Relaxed crystal structures

Ba2TaVO6 (I4/mmm), relaxed in r2SCAN+U:
{"group": "I4/mmm", "cell": {"a": 5.687, "c": 8.227}, "sites": [["Ba", "4d", 0, 0.5, 0.25], ["Ta", "2a", 0, 0, 0], ["V", "2b", 0, 0, 0.5], ["O", "4e", 0, 0, 0.2422], ["O", "8h", 0.2492, 0.2492, 0]]}

LuV(BO3)2 (R-3), relaxed in r2SCAN+U:
{"group": "R-3", "cell": {"a": 4.771, "c": 15.377}, "sites": [["Lu", "3a", 0, 0, 0], ["V", "3b", 0, 0, 0.5], ["B", "6c", 0, 0, 0.2429], ["O", "18f", 0.2777, -0.0207, 0.2449]]}

UV(BO3)2 (R-3), relaxed in r2SCAN+U:
{"group": "R-3", "cell": {"a": 4.891, "c": 16.037}, "sites": [["U", "3a", 0, 0, 0], ["V", "3b", 0, 0, 0.5], ["B", "6c", 0, 0, 0.2441], ["O", "18f", 0.2734, -0.0154, 0.2464]]}

ThV(BO3)2 (R-3), relaxed in r2SCAN+U:
{"group": "R-3", "cell": {"a": 4.946, "c": 16.228}, "sites": [["Th", "3a", 0, 0, 0], ["V", "3b", 0, 0, 0.5], ["B", "6c", 0, 0, 0.2436], ["O", "18f", 0.2666, -0.0219, 0.2464]]}

IrV(BO3)2 (R-3), relaxed in r2SCAN+U:
{"group": "R-3", "cell": {"a": 4.66, "c": 14.53}, "sites": [["Ir", "3a", 0, 0, 0], ["V", "3b", 0, 0, 0.5], ["B", "6c", 0, 0, 0.251], ["O", "18f", 0.2923, -0.0059, 0.25]]}

Mg2TaVO6 (R3), relaxed in r2SCAN+U:
{"group": "R3", "cell": {"a": 5.136, "c": 13.996}, "sites": [["Mg", "3a", 0, 0, 0.359], ["Mg", "3a", 0, 0, 0.6464], ["Ta", "3a", 0, 0, 0.1532], ["V", "3a", 0, 0, 0.8557], ["O", "9b", 0.3038, 0.0068, 0.25], ["O", "9b", 0.6847, 0.9837, 0.756]]}
